Relaxed structures: LaCoPoO6

Films of LaCoPoO6 with (11-20) faces were cut to different thicknesses. Each has the bulk's composition, and bare surfaces. Indices refer to the conventional cell of the ordered crystal (P312). The in-plane lattice was held at the bulk's, and all atoms relaxed.

The (11-20) surface of LaCoPoO6 (P312), 5.2 Å film, spin-polarized, relaxed in PBEsol:
18
Lattice="5.1691 0 0 0 9.0231 0 0 0 17.7583" pbc="T T F"
O 4.666 6.242 6.586
Po 3.139 7.469 7.067
O 3.602 2.801 7.277
O 4.156 0.292 7.442
O 1.714 0.158 7.841
Co 2.829 1.507 7.994
O 1.847 5.91 8.082
La 4.993 4.602 8.179
O 1.424 2.6 8.7
O 3.745 7.111 9.058
La 0.176 0.09 9.58
O 3.322 1.399 9.677
Co 2.34 6.019 9.765
O 3.455 4.67 9.918
O 1.013 4.803 10.316
O 1.567 7.313 10.481
Po 2.03 2.957 10.691
O 0.503 1.73 11.172

The (11-20) surface of LaCoPoO6 (P312), 10.4 Å film, spin-polarized, relaxed in PBEsol:
36
Lattice="5.1691 0 0 0 9.0231 0 0 0 22.9685" pbc="T T F"
O 4.466 6.072 6.74
O 3.757 2.661 6.852
Po 3.024 7.388 7.327
O 4.305 0.141 7.488
Co 3.112 1.498 7.861
La 0.092 4.415 7.97
O 1.94 0.211 8.19
O 1.72 2.66 8.484
O 1.717 6.07 8.455
O 4.037 1.943 9.336
O 3.727 7.277 9.303
O 3.636 4.657 9.553
La 0.183 8.991 9.749
Co 2.571 6.029 10.105
Po 2.544 3.088 10.367
O 1.329 4.722 10.743
O 1.541 7.383 10.832
O 1.606 1.489 11.261
O 3.563 6 11.708
O 3.628 2.871 12.136
O 3.841 0.21 12.225
Po 2.625 7.599 12.601
Co 2.598 1.518 12.864
La 4.986 4.48 13.219
O 1.533 0.146 13.416
O 1.132 6.455 13.632
O 1.442 2.765 13.666
O 3.452 1.559 14.513
O 3.449 7.172 14.485
O 3.229 4.722 14.778
La 5.077 8.926 14.998
Co 2.057 6.01 15.107
O 0.864 4.653 15.48
Po 2.145 2.877 15.642
O 1.412 7.172 16.116
O 0.703 1.561 16.229

The (11-20) surface of LaCoPoO6 (P312), 10.4 Å film, spin-polarized, relaxed in r2SCAN:
36
Lattice="5.2528 0 0 0 8.99 0 0 0 22.9685" pbc="T T F"
O 4.489 6.059 6.708
O 3.72 2.661 6.884
Po 3.045 7.361 7.308
O 4.307 0.16 7.474
Co 3.099 1.492 7.876
La 0.079 4.462 7.993
O 1.939 0.196 8.185
O 1.691 2.654 8.545
O 1.732 6.075 8.453
O 3.8 7.213 9.25
O 3.999 1.881 9.372
O 3.662 4.588 9.565
La 0.166 8.94 9.758
Co 2.625 6.009 10.101
Po 2.553 3.075 10.38
O 1.359 4.677 10.781
O 1.609 7.39 10.863
O 1.596 1.522 11.26
O 3.657 6.017 11.708
O 3.643 2.895 12.105
O 3.894 0.182 12.188
Po 2.699 7.57 12.589
Co 2.628 1.514 12.868
La 5.087 4.445 13.211
O 1.591 0.093 13.403
O 1.254 6.376 13.597
O 1.453 2.718 13.719
O 3.562 7.149 14.423
O 3.521 1.58 14.515
O 3.314 4.691 14.783
La 5.174 8.957 14.975
Co 2.154 5.987 15.092
O 0.946 4.655 15.494
Po 2.208 2.866 15.66
O 1.533 7.156 16.085
O 0.764 1.564 16.26
